Relaxed structures: TiPt5P

In TiPt5P, every Pt atom was replaced by Ni, Pd or Ir. Each began in the structure of TiPt5P, and the atoms and the lattice relaxed within its symmetry.

TiPt5P (P4/mmm), relaxed in HISS (our DFT code):
{"group": "P4/mmm", "cell": {"a": 3.906, "c": 6.822}, "sites": [["P", "1d", 0.5, 0.5, 0.5], ["Pt", "1c", 0.5, 0.5, 0], ["Pt", "4i", 0, 0.5, 0.2897], ["Ti", "1a", 0, 0, 0]]}

TiPt5P (P4/mmm), relaxed in vdW-DF-C09 (SIESTA):
{"group": "P4/mmm", "cell": {"a": 3.932, "c": 6.849}, "sites": [["P", "1d", 0.5, 0.5, 0.5], ["Pt", "1c", 0.5, 0.5, 0], ["Pt", "4i", 0, 0.5, 0.2845], ["Ti", "1a", 0, 0, 0]]}

TiNi5P (P4/mmm), relaxed in PBEsol (our DFT code):
{"group": "P4/mmm", "cell": {"a": 3.59, "c": 6.207}, "sites": [["Ni", "1c", 0.5, 0.5, 0], ["Ni", "4i", 0, 0.5, 0.2889], ["P", "1d", 0.5, 0.5, 0.5], ["Ti", "1a", 0, 0, 0]]}

TiNi5P (P4/mmm), relaxed in mBEEF (VASP):
{"group": "P4/mmm", "cell": {"a": 3.587, "c": 6.217}, "sites": [["Ni", "1c", 0.5, 0.5, 0], ["Ni", "4i", 0, 0.5, 0.2882], ["P", "1d", 0.5, 0.5, 0.5], ["Ti", "1a", 0, 0, 0]]}

TiNi5P (P4/mmm), relaxed in HSE06 (our DFT code):
{"group": "P4/mmm", "cell": {"a": 3.584, "c": 6.25}, "sites": [["Ni", "1c", 0.5, 0.5, 0], ["Ni", "4i", 0, 0.5, 0.2894], ["P", "1d", 0.5, 0.5, 0.5], ["Ti", "1a", 0, 0, 0]]}

TiNi5P (P4/mmm), relaxed in HISS (our DFT code):
{"group": "P4/mmm", "cell": {"a": 3.568, "c": 6.203}, "sites": [["Ni", "1c", 0.5, 0.5, 0], ["Ni", "4i", 0, 0.5, 0.2899], ["P", "1d", 0.5, 0.5, 0.5], ["Ti", "1a", 0, 0, 0]]}

TiNi5P (P4/mmm), relaxed in vdW-DF-C09 (SIESTA):
{"group": "P4/mmm", "cell": {"a": 3.604, "c": 6.215}, "sites": [["Ni", "1c", 0.5, 0.5, 0], ["Ni", "4i", 0, 0.5, 0.2869], ["P", "1d", 0.5, 0.5, 0.5], ["Ti", "1a", 0, 0, 0]]}

TiPd5P (P4/mmm), relaxed in PBEsol (our DFT code):
{"group": "P4/mmm", "cell": {"a": 3.896, "c": 6.743}, "sites": [["P", "1d", 0.5, 0.5, 0.5], ["Pd", "1c", 0.5, 0.5, 0], ["Pd", "4i", 0, 0.5, 0.2884], ["Ti", "1a", 0, 0, 0]]}

TiPd5P (P4/mmm), relaxed in mBEEF (VASP):
{"group": "P4/mmm", "cell": {"a": 3.894, "c": 6.768}, "sites": [["P", "1d", 0.5, 0.5, 0.5], ["Pd", "1c", 0.5, 0.5, 0], ["Pd", "4i", 0, 0.5, 0.2893], ["Ti", "1a", 0, 0, 0]]}

TiPd5P (P4/mmm), relaxed in HSE06 (our DFT code):
{"group": "P4/mmm", "cell": {"a": 3.91, "c": 6.78}, "sites": [["P", "1d", 0.5, 0.5, 0.5], ["Pd", "1c", 0.5, 0.5, 0], ["Pd", "4i", 0, 0.5, 0.2888], ["Ti", "1a", 0, 0, 0]]}

TiPd5P (P4/mmm), relaxed in HISS (our DFT code):
{"group": "P4/mmm", "cell": {"a": 3.901, "c": 6.764}, "sites": [["P", "1d", 0.5, 0.5, 0.5], ["Pd", "1c", 0.5, 0.5, 0], ["Pd", "4i", 0, 0.5, 0.2892], ["Ti", "1a", 0, 0, 0]]}

TiPd5P (P4/mmm), relaxed in vdW-DF-C09 (SIESTA):
{"group": "P4/mmm", "cell": {"a": 3.907, "c": 6.75}, "sites": [["P", "1d", 0.5, 0.5, 0.5], ["Pd", "1c", 0.5, 0.5, 0], ["Pd", "4i", 0, 0.5, 0.2858], ["Ti", "1a", 0, 0, 0]]}

TiIr5P (P4/mmm), relaxed in PBEsol (our DFT code):
{"group": "P4/mmm", "cell": {"a": 3.886, "c": 6.564}, "sites": [["Ir", "1c", 0.5, 0.5, 0], ["Ir", "4i", 0, 0.5, 0.2873], ["P", "1d", 0.5, 0.5, 0.5], ["Ti", "1a", 0, 0, 0]]}

TiIr5P (P4/mmm), relaxed in mBEEF (VASP):
{"group": "P4/mmm", "cell": {"a": 3.859, "c": 6.518}, "sites": [["Ir", "1c", 0.5, 0.5, 0], ["Ir", "4i", 0, 0.5, 0.2874], ["P", "1d", 0.5, 0.5, 0.5], ["Ti", "1a", 0, 0, 0]]}

TiIr5P (P4/mmm), relaxed in HSE06 (our DFT code):
{"group": "P4/mmm", "cell": {"a": 3.887, "c": 6.553}, "sites": [["Ir", "1c", 0.5, 0.5, 0], ["Ir", "4i", 0, 0.5, 0.2879], ["P", "1d", 0.5, 0.5, 0.5], ["Ti", "1a", 0, 0, 0]]}

TiIr5P (P4/mmm), relaxed in HISS (our DFT code):
{"group": "P4/mmm", "cell": {"a": 3.874, "c": 6.52}, "sites": [["Ir", "1c", 0.5, 0.5, 0], ["Ir", "4i", 0, 0.5, 0.2881], ["P", "1d", 0.5, 0.5, 0.5], ["Ti", "1a", 0, 0, 0]]}

TiIr5P (P4/mmm), relaxed in vdW-DF-C09 (SIESTA):
{"group": "P4/mmm", "cell": {"a": 3.899, "c": 6.59}, "sites": [["Ir", "1c", 0.5, 0.5, 0], ["Ir", "4i", 0, 0.5, 0.2861], ["P", "1d", 0.5, 0.5, 0.5], ["Ti", "1a", 0, 0, 0]]}

TiIr5P (P4/mmm), held on the lattice of TiPt5P, relaxed in r2SCAN (our DFT code):
{"group": "P4/mmm", "cell": {"a": 3.933, "c": 6.876}, "sites": [["Ir", "1c", 0.5, 0.5, 0], ["Ir", "4i", 0, 0.5, 0.2858], ["P", "1d", 0.5, 0.5, 0.5], ["Ti", "1a", 0, 0, 0]]}

TiIr5P (P4/mmm), held on the lattice of TiPt5P, relaxed in PBEsol (our DFT code):
{"group": "P4/mmm", "cell": {"a": 3.916, "c": 6.829}, "sites": [["Ir", "1c", 0.5, 0.5, 0], ["Ir", "4i", 0, 0.5, 0.2857], ["P", "1d", 0.5, 0.5, 0.5], ["Ti", "1a", 0, 0, 0]]}

TiIr5P (P4/mmm), held on the lattice of TiPt5P, relaxed in mBEEF (VASP):
{"group": "P4/mmm", "cell": {"a": 3.883, "c": 6.802}, "sites": [["Ir", "1c", 0.5, 0.5, 0], ["Ir", "4i", 0, 0.5, 0.2856], ["P", "1d", 0.5, 0.5, 0.5], ["Ti", "1a", 0, 0, 0]]}

TiIr5P (P4/mmm), held on the lattice of TiPt5P, relaxed in HSE06 (our DFT code):
{"group": "P4/mmm", "cell": {"a": 3.924, "c": 6.831}, "sites": [["Ir", "1c", 0.5, 0.5, 0], ["Ir", "4i", 0, 0.5, 0.2864], ["P", "1d", 0.5, 0.5, 0.5], ["Ti", "1a", 0, 0, 0]]}

TiIr5P (P4/mmm), held on the lattice of TiPt5P, relaxed in HISS (our DFT code):
{"group": "P4/mmm", "cell": {"a": 3.906, "c": 6.819}, "sites": [["Ir", "1c", 0.5, 0.5, 0], ["Ir", "4i", 0, 0.5, 0.2864], ["P", "1d", 0.5, 0.5, 0.5], ["Ti", "1a", 0, 0, 0]]}

TiIr5P (P4/mmm), held on the lattice of TiPt5P, relaxed in vdW-DF-C09 (SIESTA):
{"group": "P4/mmm", "cell": {"a": 3.932, "c": 6.849}, "sites": [["Ir", "1c", 0.5, 0.5, 0], ["Ir", "4i", 0, 0.5, 0.2841], ["P", "1d", 0.5, 0.5, 0.5], ["Ti", "1a", 0, 0, 0]]}
